Relaxed structures: amorphous Zr51Al30Y19 oxide

A learned potential made each cell by melting and quenching, and DFT then relaxed it at 0 K.

A cell of the glass, with its volume free (Al11O65Y7Zr19), relaxed in r2SCAN+rVV10:
102
Lattice="10.8725 0 0 0 10.8725 0 0 0 10.8725" pbc="T T T"
O 8.527 3.166 0.033
O 1.293 6.812 0.072
Zr 8.917 10.345 0.059
Y 6.205 2.262 0.241
Zr 1.921 8.769 0.445
O 2.663 4.311 0.58
Y 4.623 5.506 0.591
Zr 8.154 7.029 0.723
O 0.05 9.762 0.761
O 7.471 0.52 0.976
O 9.951 1.028 1.085
Al 0.82 0.602 1.153
Zr 0.681 5.318 1.304
O 5.896 3.977 1.435
O 6.058 9.076 1.428
O 2.443 10.537 1.356
Al 9.334 2.581 1.491
O 8.664 8.885 1.579
O 5.017 0.956 1.845
O 9.915 6.484 1.967
O 10.676 3.578 2.099
O 4.026 7.093 2.102
Al 6.303 10.691 2.1
O 7.056 6.441 2.463
O 1.246 8.128 2.48
Zr 10.27 8.849 2.728
O 1.209 1.298 2.81
O 8.224 2.465 2.875
Zr 3.342 0.608 2.97
Zr 5.58 7.775 3.019
O 1.484 5.241 3.075
Y 7.021 4.315 3.296
O 3.318 2.676 3.351
O 4.651 9.524 3.645
Zr 1.354 3.234 3.709
O 10.187 10.567 3.748
O 6.937 10.803 3.765
Y 10.25 6.052 4.178
Y 2.679 7.986 4.172
Zr 8.618 1.016 4.31
O 2.113 10.203 4.31
O 9.238 8.052 4.35
Al 0.682 0.521 4.633
O 5.438 4.073 4.635
O 4.667 6.892 4.717
O 8.637 4.78 4.844
O 4.395 0.73 4.896
O 10.372 1.98 4.87
Al 5.714 10.369 5.055
O 0.347 4.313 5.211
O 1.966 1.75 5.273
Zr 3.992 2.748 5.407
O 2.93 4.472 5.422
O 1.082 6.977 5.354
O 6.496 8.731 5.437
Al 4.837 5.377 5.734
Al 8.292 8.726 5.692
O 7.914 2.12 5.852
O 8.68 10.445 6.038
Zr 9.523 3.534 6.183
O 3.646 8.823 6.249
Zr 2.774 10.844 6.322
Al 5.218 7.768 6.381
O 0.771 10.508 6.44
Zr 1.5 5.433 6.587
O 6.206 6.266 6.61
O 6.074 0.172 6.788
O 3.682 6.325 7.028
O 4.914 4.011 7.055
O 3.609 1.717 7.182
O 8.879 7.951 7.16
O 10.571 4.735 7.549
Zr 8.016 0.849 7.582
O 7.915 4.54 7.905
Y 10.622 9.191 7.861
O 9.395 2.365 7.995
Al 6.34 3.803 8.103
O 1.318 6.9 8.112
O 5.408 8.15 8.232
O 3.417 10.28 8.228
Al 4.078 5.127 8.341
O 2.416 4.356 8.431
Y 7.495 6.745 8.356
Zr 3.139 8.16 8.404
Zr 4.887 0.761 8.473
O 6.616 2.148 8.595
O 9.241 10.629 8.91
Zr 9.481 4.061 9.302
O 1.404 9.059 9.347
O 5.432 4.596 9.405
Al 1.647 5.804 9.506
O 3.44 6.31 9.573
O 6.237 10.661 9.651
O 4.218 2.025 9.997
Zr 2.421 2.934 10.052
O 0.473 4.475 10.142
O 8.888 5.919 10.053
O 7.998 8.524 10.081
Zr 5.786 8.796 10.231
O 3.77 8.712 10.391
O 1.264 1.558 10.618
O 6.29 6.818 10.678

A cell of the glass, with its volume free (Al11O63Y7Zr18), relaxed in r2SCAN+rVV10:
99
Lattice="10.8299 0 0 0 10.8299 0 0 0 10.8299" pbc="T T T"
Zr 6.497 6.551 0.185
O 8.618 7.555 0.321
Al 1.399 2.148 0.352
O 10.568 5.473 0.381
O 4.723 5.805 0.428
O 7.886 5.103 0.461
Y 9.527 0.765 0.568
O 10.584 2.749 0.627
Zr 1.514 9.382 0.766
O 4.688 3.046 1.029
O 1.818 7.182 1.038
O 1.153 0.603 1.115
Zr 6.112 1.451 1.081
O 5.097 10.289 1.051
Al 9.201 6.066 1.336
O 2.133 3.204 1.538
O 10.433 9.576 1.625
O 7.723 0.202 1.862
O 6.716 7.123 2.14
Y 8.234 8.848 2.174
O 2.34 9.767 2.562
Y 0.242 3.303 2.708
O 9.261 4.654 2.678
O 4.665 1.182 2.807
O 6.983 2.448 2.845
O 9.432 7.142 2.756
O 9.94 1.396 2.871
Zr 3.599 2.884 2.874
Zr 2.376 6.61 2.99
Zr 4.412 10.025 3.089
Zr 0.462 10.747 3.243
O 4.018 7.874 3.33
O 0.919 5.24 3.386
O 6.236 9.274 3.399
O 3.561 4.926 3.507
O 1.79 1.787 3.745
Zr 8.092 0.937 3.826
Zr 7.733 4.096 3.793
O 6.111 5.241 3.997
Zr 5.827 7.34 3.997
O 9.304 10.061 4.078
O 1.188 7.629 4.209
Zr 10.204 6.212 4.375
O 8.648 2.591 4.927
O 4.352 2.975 4.939
Al 4.711 4.779 4.984
O 1.043 10.239 5.107
O 4.305 10.631 5.213
O 8.611 5.184 5.274
O 7.163 10.734 5.348
O 9.841 7.913 5.48
O 4.42 6.454 5.598
Y 2.47 1.036 5.732
O 6.757 8.032 5.743
Al 0.661 8.589 5.68
Zr 8.567 9.366 6.108
O 0.128 5.388 6.153
Al 5.695 10.809 6.303
O 5.638 4.34 6.601
Al 4.91 2.749 6.654
Y 9.586 3.692 6.663
O 1.734 7.571 6.739
O 0.646 2.184 6.914
Al 3.301 6.714 6.87
O 6.05 1.532 7.101
O 8.954 0.314 7.238
O 3.333 2.391 7.251
O 10.783 9.283 7.372
O 2.528 5.262 7.458
Al 0.848 5.947 7.63
O 2.138 10.654 7.611
Zr 6.164 7.771 7.726
O 8.128 8.32 7.82
O 5.755 9.851 7.795
O 3.964 7.86 8.017
Zr 0.069 0.55 8.054
O 7.873 3.483 8.238
Al 6.324 4.416 8.247
Zr 1.991 3.395 8.316
Zr 1.959 8.906 8.415
O 0.098 4.458 8.497
O 6.626 6.058 8.75
Zr 7.631 1.209 8.795
O 0.87 7.012 9.142
O 9.722 1.746 9.181
O 4.985 3.784 9.157
Y 9.447 8.563 9.446
O 1.676 1.848 9.516
O 0.477 9.858 9.768
O 5.818 0.89 9.863
O 6.125 8.293 9.906
Zr 4.994 9.89 9.897
O 8.385 10.408 9.864
Y 9.286 3.855 10.115
O 2.424 4.613 10.143
O 3.019 9.376 10.159
Al 4.186 4.283 10.626
Al 1.289 5.97 10.602
O 7.775 2.155 10.778

A cell of the glass, with its volume free (Al11O65Y7Zr19), relaxed in r2SCAN+rVV10:
102
Lattice="10.7673 0 0 0 10.7673 0 0 0 10.7673" pbc="T T T"
O 7.433 10.722 0.042
O 3.788 0.239 0.098
Y 10.008 1.413 0.235
Al 5.625 0.319 0.332
O 7.54 4.889 0.252
O 10.645 6.297 0.252
Al 2.609 1.457 0.493
O 2.278 4.927 0.737
Zr 6.448 3.218 0.862
O 4.843 4.555 0.857
O 1.243 0.521 1.121
O 8.226 8.23 1.074
O 5.449 9.367 1.067
Y 9.564 4.597 1.157
O 8.32 2.511 1.294
O 0.53 8.677 1.373
Zr 1.52 6.781 1.496
O 0.288 2.85 1.674
O 3.051 8.536 1.688
Al 9.631 9.091 1.727
O 9.539 0.062 1.879
O 5.672 1.366 1.907
O 2.954 2.506 1.887
Al 1.8 9.822 2
Al 1.733 3.923 2.113
O 5.432 6.963 2.329
O 0.471 5.268 2.49
Al 4.786 8.621 2.6
O 3.178 0.085 2.791
O 6.473 3.979 2.787
Y 7.678 0.627 2.939
Al 4.201 1.579 2.968
O 2.937 5.95 3.027
Zr 4.869 5.193 3.104
Y 7.516 7.328 3.096
Zr 0.663 1.485 3.283
O 8.796 5.386 3.264
O 9.281 8.685 3.421
O 6.305 9.209 3.533
O 1.03 10.067 3.659
O 1.297 3.477 3.896
O 0.938 7.285 3.909
O 4.167 2.97 4.137
O 9.749 1.348 4.215
O 3.921 8.519 4.236
Zr 10.607 5.448 4.45
O 4.843 0.535 4.499
O 7.199 2.214 4.49
O 6.366 5.926 4.503
Zr 7.603 4.184 4.617
Zr 2.891 10.368 4.806
Zr 10.622 8.744 4.9
O 1.94 1.375 5.011
Zr 2.71 6.869 4.953
O 7.759 10.493 5.145
O 3.991 5.242 5.23
Zr 5.985 9.703 5.55
Zr 2.455 3.44 5.628
O 9.473 4.131 5.578
O 9.612 7.084 5.577
Al 9.087 0.704 5.697
Zr 5.462 2.166 5.722
O 1.445 5.391 5.749
O 1.821 8.745 5.938
O 6.16 3.961 6.108
O 6.505 7.957 6.416
O 10.129 10.162 6.363
Zr 5.483 5.986 6.541
O 4.007 10.042 6.567
O 3.762 2.435 6.881
O 3.726 7.196 6.907
O 8.827 1.761 6.996
O 7.466 5.72 7.001
O 6.027 0.751 7.071
O 1.029 3.092 7.195
Al 3.031 8.754 7.266
Zr 8.495 7.431 7.375
Zr 9.756 3.445 7.634
Al 9.903 9.813 8.127
O 9.547 5.459 8.201
O 10.434 8.138 8.152
O 8.126 9.424 8.257
Y 4.075 0.768 8.491
O 5.35 5.17 8.562
Y 7.512 0.945 8.72
O 2.409 4.889 8.802
O 2.745 9.506 8.79
O 8.073 3.185 8.908
Al 1.602 3.329 8.881
Zr 7.362 5.075 9.015
Y 0.621 6.371 9.065
O 9.931 0.409 9.153
O 7.74 7.084 9.256
O 5.465 9.934 9.37
O 2.515 2.08 9.634
O 10.738 3.381 9.588
O 5.769 1.876 10.048
Zr 3.868 5.545 10.126
O 5.101 7.346 10.144
O 2.474 7.163 10.312
Zr 6.965 8.686 10.256
Zr 3.799 8.84 10.433

A cell of the glass, with its volume free (Al11O65Y7Zr19), relaxed in r2SCAN+rVV10:
102
Lattice="10.7211 0 0 0 10.7211 0 0 0 10.7211" pbc="T T T"
O 2.551 0.826 0.222
O 9.915 1.236 0.254
Al 10.262 2.97 0.315
O 3.784 9.236 0.378
O 8.044 9.628 0.398
O 1.291 3.226 0.545
O 7.82 5.266 0.525
O 5.625 3.682 0.566
O 10.018 7.401 0.552
O 7.431 1.708 0.833
Zr 3.449 2.887 0.761
Zr 3.897 7.052 0.808
O 2.886 5.137 0.867
O 0.965 9.465 0.948
Zr 8.051 7.166 1.023
O 5.945 7.579 1.196
Al 8.658 0.383 1.305
Y 5.837 9.706 1.261
O 4.502 1.067 1.741
O 9.352 3.509 1.719
Zr 7.258 3.722 1.832
Zr 2.587 10.282 1.954
O 0.438 5.507 2.297
O 2.464 7.49 2.338
O 4.451 5.965 2.563
O 9.582 10.486 2.702
O 7.046 10.697 2.726
O 3.284 3.397 2.797
Y 0.185 7.912 2.761
Zr 2.428 5.343 2.911
O 7.281 5.7 2.971
O 8.688 7.721 2.963
O 1.827 1.107 3.055
Al 10.404 4.046 3.124
O 4.254 9.664 3.093
Zr 5.471 1.052 3.54
O 6.525 2.785 3.579
Al 5.74 6.204 3.652
O 1.616 9.407 3.73
O 10.389 2.352 3.866
Zr 0.148 0.296 4.185
Al 8.678 6.225 4.169
O 1.247 4.229 4.277
O 9.077 4.44 4.293
Y 7.967 9.523 4.323
Zr 3.332 8.27 4.383
Zr 2.391 2.479 4.489
O 5.471 7.735 4.545
O 10.422 6.592 4.732
O 2.685 6.291 4.767
O 4.266 1.883 5.026
O 10.061 9.263 4.985
Al 9.3 2.823 5.224
O 5.797 5.305 5.175
O 6.202 10.686 5.216
O 9.052 0.922 5.487
O 8.044 7.349 5.501
O 1.311 1.146 5.715
Y 5.992 3.303 5.885
Zr 1.137 5.484 6.05
O 3.533 9.373 6.013
O 8.036 3.143 6.442
O 1.256 7.68 6.418
O 2.393 3.413 6.466
O 10.517 3.526 6.523
Zr 6.14 6.888 6.462
Zr 9.984 7.899 6.48
Zr 5.038 10.404 6.835
Al 0.85 2.172 7.094
Al 8.942 0.472 7.214
O 4.249 6.886 7.2
O 10.1 5.986 7.309
O 5.351 1.636 7.463
O 6.164 8.855 7.473
O 8.888 9.394 7.496
O 7.33 5.645 7.596
O 4.896 4.264 7.705
Zr 8.983 4.34 7.847
O 10.307 1.216 7.93
Zr 3.624 2.62 8.025
O 2.011 5.664 8.019
Y 2.569 8.273 7.978
Al 3.781 5.522 8.262
O 3.479 10.292 8.41
O 7.687 0.656 8.45
O 1.849 1.904 8.518
O 0.622 9.03 8.937
O 7.558 3.447 9.119
Zr 7.468 9.289 9.067
O 3.153 4.013 9.491
O 10.282 4.108 9.6
Y 6.412 5.315 9.634
Y 0.741 0.398 9.695
Zr 6.567 1.83 9.706
O 4.473 6.355 9.7
O 7.484 7.411 9.682
O 4.474 1.839 9.845
O 5.791 10.415 9.872
Al 3.964 0.044 10.021
Zr 1.455 5.033 10.058
O 1.932 7.086 10.25
Al 0.609 8.213 10.487

A cell of the glass, with its volume free (Al11O65Y7Zr19), relaxed in r2SCAN+rVV10:
102
Lattice="10.7186 0 0 0 10.7186 0 0 0 10.7186" pbc="T T T"
Zr 8.733 9.136 0.107
Zr 0.308 0.74 0.197
O 7.565 4.877 0.276
Zr 5.525 9.899 0.37
O 2.698 4.139 0.523
O 0.066 4.921 0.477
O 2.114 1.654 0.591
O 2.434 6.768 0.762
O 4.801 1.15 1.034
O 9.803 2.187 1.042
O 6.976 8.509 1.12
O 10.466 7.856 1.229
O 4.985 3.694 1.539
O 9.631 10.35 1.514
Al 10.237 6.13 1.632
O 1.407 9.868 1.564
O 7.284 2.353 1.671
Zr 3.862 5.546 1.716
O 5.803 6.277 1.869
Zr 3.125 0.192 2.121
Y 1.185 3.389 2.051
O 4.623 9.399 2.095
Zr 7.141 4.635 2.295
O 8.603 6.189 2.258
Al 5.591 2.222 2.435
Al 10.572 9.122 2.613
Al 8.939 2.122 2.68
O 2.72 4.608 3.101
O 0.327 5.378 3.066
O 2.241 1.696 3.156
O 8.691 3.816 3.239
O 3.751 6.893 3.413
O 4.82 1.021 3.485
Y 5.605 7.966 3.458
O 10.57 2.284 3.613
O 0.941 7.974 3.647
O 8.928 8.523 3.551
O 6.138 3.377 3.763
Al 8.618 6.849 3.895
O 8.022 1.257 4.015
Zr 1.934 6.245 4.123
O 0.051 10.245 4.098
O 2.778 10.103 4.242
O 6.942 6.36 4.283
Zr 1.158 1.152 4.789
Al 7.042 2.454 4.928
Y 10.136 4.102 4.879
Y 8.398 10.048 4.937
Al 1.402 9.109 4.959
O 6.038 9.56 5.146
Zr 4.39 0.281 5.27
O 9.368 6.075 5.268
O 1.278 5.131 5.721
O 2.965 1.667 5.945
O 2.097 7.711 5.927
O 5.918 1.554 6.001
O 8.174 3.357 6.017
O 0.195 2.408 6.337
O 1.166 10.285 6.306
Y 7.386 5.668 6.372
O 9.243 0.275 6.703
O 7.729 7.84 6.758
O 5.594 4.255 6.975
O 4.849 7.293 7.124
O 4.024 9.821 7.215
Zr 0.652 6.317 7.291
Al 3.197 8.034 7.324
O 10.402 8.167 7.269
Zr 9.102 2.164 7.513
Y 6.199 9.075 7.518
Y 1.997 2.606 7.655
Zr 5.538 2.426 7.865
O 9.288 5.884 7.904
Zr 10.67 10.096 7.943
O 2.705 6.318 8.078
Al 8.882 7.678 8.129
O 7.288 1.488 8.24
O 0.843 4.4 8.341
Zr 4.674 5.564 8.281
O 2.191 8.876 8.589
O 3.637 3.734 8.723
O 6.759 5.847 8.68
O 1.519 0.714 8.766
O 4.123 1.246 8.836
O 8.564 9.334 8.764
Al 3.091 10.466 8.76
O 8.698 3.54 9.03
O 9.781 1.193 9.267
Al 8.42 5.249 9.4
O 0.656 6.979 9.441
O 5.711 8.496 9.604
O 5.97 2.899 9.849
Zr 1.61 5.313 9.945
O 8.51 7.112 9.96
O 0.034 9.596 10.011
O 4.648 5.865 10.295
Zr 7.859 2.124 10.359
O 3.405 9.898 10.512
Zr 4.035 2.715 10.601
Zr 1.659 8.427 10.637
O 7.331 0.13 10.674
Zr 6.474 6.78 10.665

A cell of the glass, with its volume free (Al11O63Y7Zr18), relaxed in r2SCAN+rVV10:
99
Lattice="10.6946 0 0 0 10.6946 0 0 0 10.6946" pbc="T T T"
O 1.779 4.199 0.148
O 3.731 8.299 0.123
O 1.866 9.938 0.169
Al 4.493 6.688 0.37
O 9.901 1.515 0.531
Zr 6.764 9.361 0.587
O 1.777 1.774 0.918
Zr 0.147 3.359 0.982
Y 7.491 5.709 1.114
O 2.775 6.251 1.085
O 4.898 2.304 1.315
O 10.507 7.92 1.272
Zr 1.877 8.067 1.287
Zr 3.319 0.51 1.392
O 8.364 10.149 1.544
Y 3.263 3.958 1.747
O 5.22 5.688 1.67
O 9.346 4.542 1.793
O 5.381 10.042 1.836
Al 9.291 0.931 2.1
O 7.473 7.859 2.056
O 2.713 9.573 2.528
Zr 9.303 8.708 2.749
O 7.9 1.823 2.922
O 10.283 2.349 2.9
O 1.392 4.125 2.936
O 3.186 1.706 3.139
O 7.016 4.334 3.142
Al 8.682 3.531 3.195
O 1.622 7.392 3.315
O 10.087 10.508 3.325
Al 5.587 5.329 3.352
Y 5.632 2.09 3.57
Y 6.001 8.851 3.702
O 4.314 4.196 3.76
Zr 0.437 5.704 3.955
Zr 1.304 2.059 4.133
O 9.748 7.279 4.238
O 5.63 6.72 4.357
O 8.075 9.196 4.382
O 9.534 4.465 4.496
Zr 2.358 9.004 4.461
O 6.073 0.213 4.663
O 1.818 0.181 4.982
Y 8.44 0.663 5.012
O 4.211 8.988 5.119
Al 3.792 3.901 5.438
O 7.765 2.792 5.465
O 2.176 3.223 5.585
O 10.626 1.7 5.675
O 4.923 2.576 5.716
O 1.169 5.809 5.717
O 7.76 6.113 5.814
Zr 8.728 7.928 5.929
Al 8.458 4.46 5.968
O 1.07 8.627 6.006
Al 6.01 6.505 6.116
O 4.393 5.292 6.331
O 6.621 8.324 6.311
Zr 5.352 10.024 6.544
O 9.307 9.955 6.657
Zr 0.564 10.613 6.677
O 6.984 0.511 7.067
Zr 6.437 2.577 7.062
O 9.654 4.434 7.265
Zr 1.21 6.991 7.346
O 3.779 0.225 7.413
O 7.147 4.356 7.419
Y 0.773 3.323 7.455
O 9.929 7.406 7.563
O 3.153 7.616 7.787
Al 3.996 5.966 7.948
O 5.722 6.549 7.886
O 2.123 5.185 8.129
O 10.26 1.196 8.173
O 1.454 9.939 8.361
O 5.249 9.195 8.526
Al 3.625 1.49 8.614
Zr 8.465 0.224 8.664
O 1.979 1.958 8.683
O 4.98 2.606 8.659
O 7.756 2.237 8.77
Al 6.35 7.853 8.812
Zr 8.539 4.241 9.03
Zr 3.263 9.297 9.11
O 7.782 8.816 9.157
O 10.294 3.58 9.687
O 4.005 5.645 9.704
O 1.225 7.111 9.674
Y 9.8 7.85 9.771
O 9.874 10.022 9.826
Zr 0.696 0.712 9.944
Al 2.199 5.616 9.954
O 8.582 6.048 9.951
O 4.005 0.537 10.072
O 6.974 0.409 10.244
Zr 6.091 2.204 10.345
O 6.109 7.387 10.54
O 7.056 3.897 10.622
